Relaxed structures: Pb(111) on ZrSiO4(101) (zircon structure)

The metal film is strained to fit the substrate, and the learned potential PET-MAD placed it. DFT then relaxed the substrate's upper half and the film's two nearest planes, with the rest of the film rigid.

The strained film alone (44 Pb atoms), relaxed in r2SCAN+rVV10:
44
Lattice="-7.1605 5.308 0 -7.8695 -10.616 0 0 0 29.7786" pbc="T T F"
Pb -9.798 -8.933 15.647
Pb -7.002 -6.494 15.629
Pb -10.293 -5.572 15.642
Pb -4.19 -4.127 15.635
Pb -7.482 -3.14 15.618
Pb -1.43 -1.712 15.626
Pb -4.721 -0.755 15.637
Pb -8.029 0.26 15.617
Pb -5.245 2.612 15.615
Pb -13.625 -4.619 15.65
Pb -10.875 -2.199 15.659
Pb -11.192 -7.446 18.334
Pb -8.912 -1.637 18.335
Pb -9.432 1.735 18.348
Pb -6.641 4.159 18.319
Pb -7.873 -8.388 18.354
Pb -5.084 -6.004 18.357
Pb -8.394 -5.015 18.365
Pb -11.705 -4.072 18.376
Pb -5.594 -2.628 18.354
Pb -2.81 -0.215 18.362
Pb -6.115 0.775 18.351
Pb -5.932 -7.883 21.282
Pb -9.251 -6.918 21.282
Pb -12.57 -5.952 21.282
Pb -6.454 -4.505 21.282
Pb -9.773 -3.54 21.282
Pb -3.657 -2.092 21.282
Pb -6.976 -1.127 21.282
Pb -10.295 -0.162 21.282
Pb -0.859 0.321 21.282
Pb -4.179 1.286 21.282
Pb -7.498 2.251 21.282
Pb -10.009 -8.848 24.142
Pb -7.212 -6.435 24.142
Pb -10.531 -5.47 24.142
Pb -13.851 -4.505 24.142
Pb -4.415 -4.022 24.142
Pb -7.734 -3.057 24.142
Pb -11.053 -2.092 24.142
Pb -1.618 -1.61 24.142
Pb -4.937 -0.644 24.142
Pb -8.256 0.321 24.142
Pb -5.459 2.733 24.142

The substrate's slab alone (64 O, 16 Si and 16 Zr atoms), relaxed in r2SCAN+rVV10:
96
Lattice="-7.1605 5.308 0 -7.8695 -10.616 0 0 0 29.7786" pbc="T T F"
O -11.617 -7.406 5.5
O -6.069 -7.406 5.5
O -10.062 -5.309 5.5
O -4.514 -5.309 5.5
O -7.682 -2.098 5.5
O -2.135 -2.098 5.5
O -6.127 -0.001 5.5
O -0.579 -0.001 5.5
Zr -7.062 -9.158 5.588
Zr -8.674 -3.85 5.588
Zr -3.127 -3.85 5.588
Zr -4.74 1.458 5.588
O -8.685 -7.955 5.89
O -10.297 -2.647 5.89
O -4.75 -2.647 5.89
O -6.363 2.661 5.89
Si -11.316 -6.004 6.243
Si -5.768 -6.004 6.243
Si -7.381 -0.696 6.243
Si -1.833 -0.696 6.243
O -12.656 -5.011 6.271
O -7.108 -5.011 6.271
O -8.721 0.297 6.271
O -3.173 0.297 6.271
Si -8.624 -8 7.475
Si -10.237 -2.692 7.475
Si -4.689 -2.692 7.475
Si -6.302 2.616 7.475
O -7.294 -8.987 7.636
O -8.907 -3.679 7.636
O -3.359 -3.679 7.636
O -4.972 1.629 7.636
O -11.191 -6.097 7.909
O -5.643 -6.097 7.909
O -7.256 -0.789 7.909
O -1.709 -0.789 7.909
O -9.901 -8.579 8.271
O -8.441 -6.611 8.271
O -11.514 -3.271 8.271
O -5.966 -3.271 8.271
O -10.054 -1.303 8.271
O -4.507 -1.303 8.271
O -7.579 2.037 8.271
O -6.119 4.005 8.271
Zr -12.934 -4.805 8.592
Zr -7.386 -4.805 8.592
Zr -8.999 0.503 8.592
Zr -3.452 0.503 8.592
Zr -10.242 -6.801 9.66
Zr -11.855 -1.493 9.66
Zr -6.308 -1.493 9.66
Zr -7.92 3.815 9.66
O -14.704 -5.02 9.989
O -9.156 -5.02 9.989
O -13.243 -3.05 9.989
O -7.695 -3.05 9.989
O -10.769 0.288 9.989
O -5.221 0.288 9.989
O -9.308 2.258 9.989
O -3.76 2.258 9.989
O -11.956 -5.53 10.377
O -6.408 -5.53 10.377
O -8.021 -0.222 10.377
O -2.474 -0.222 10.377
O -8.701 -7.944 10.63
O -10.313 -2.636 10.63
O -4.766 -2.636 10.63
O -6.379 2.672 10.63
Si -7.369 -8.931 10.777
Si -8.981 -3.623 10.777
Si -3.434 -3.623 10.777
Si -5.047 1.685 10.777
O -10.494 -6.615 12.004
O -4.946 -6.615 12.004
O -6.559 -1.307 12.004
O -1.011 -1.307 12.004
Si -11.829 -5.625 12.053
Si -6.281 -5.625 12.053
Si -7.894 -0.317 12.053
Si -2.346 -0.317 12.053
O -7.302 -8.981 12.363
O -8.914 -3.673 12.363
O -3.367 -3.673 12.363
O -4.98 1.635 12.363
Zr -8.923 -7.779 12.671
Zr -10.536 -2.471 12.671
Zr -4.988 -2.471 12.671
Zr -6.601 2.837 12.671
O -13.085 -6.32 12.787
O -7.537 -6.32 12.787
O -11.529 -4.222 12.787
O -5.981 -4.222 12.787
O -9.15 -1.012 12.787
O -3.602 -1.012 12.787
O -7.594 1.086 12.787
O -2.047 1.086 12.787

The strained film alone (44 Pb atoms), relaxed in r2SCAN+rVV10:
44
Lattice="-7.1605 5.308 0 -7.8695 -10.616 0 0 0 29.7786" pbc="T T F"
Pb -9.323 -9.309 15.072
Pb -6.526 -6.897 15.072
Pb -9.845 -5.932 15.072
Pb -13.164 -4.966 15.072
Pb -3.729 -4.484 15.072
Pb -7.048 -3.519 15.072
Pb -10.367 -2.554 15.072
Pb -4.251 -1.106 15.072
Pb -7.57 -0.141 15.072
Pb -4.773 2.272 15.072
Pb -8.092 3.237 15.072
Pb -7.412 -8.748 17.786
Pb -10.732 -7.783 17.786
Pb -7.934 -5.37 17.786
Pb -11.254 -4.405 17.786
Pb -5.137 -2.957 17.786
Pb -8.456 -1.992 17.786
Pb -11.775 -1.027 17.786
Pb -2.34 -0.545 17.786
Pb -5.659 0.42 17.786
Pb -8.978 1.385 17.786
Pb -6.181 3.798 17.786
Pb -8.815 -7.196 20.748
Pb -12.134 -6.231 20.748
Pb -6.018 -4.783 20.748
Pb -9.337 -3.818 20.748
Pb -12.656 -2.853 20.748
Pb -3.221 -2.371 20.748
Pb -6.54 -1.406 20.748
Pb -9.859 -0.44 20.748
Pb -0.423 0.042 20.748
Pb -3.743 1.007 20.748
Pb -7.062 1.972 20.748
Pb -9.574 -9.126 23.608
Pb -6.776 -6.714 23.608
Pb -10.096 -5.748 23.608
Pb -13.415 -4.783 23.608
Pb -3.979 -4.301 23.608
Pb -7.298 -3.336 23.608
Pb -10.618 -2.371 23.608
Pb -4.501 -0.923 23.608
Pb -7.82 0.042 23.608
Pb -5.023 2.455 23.608
Pb -8.342 3.42 23.608
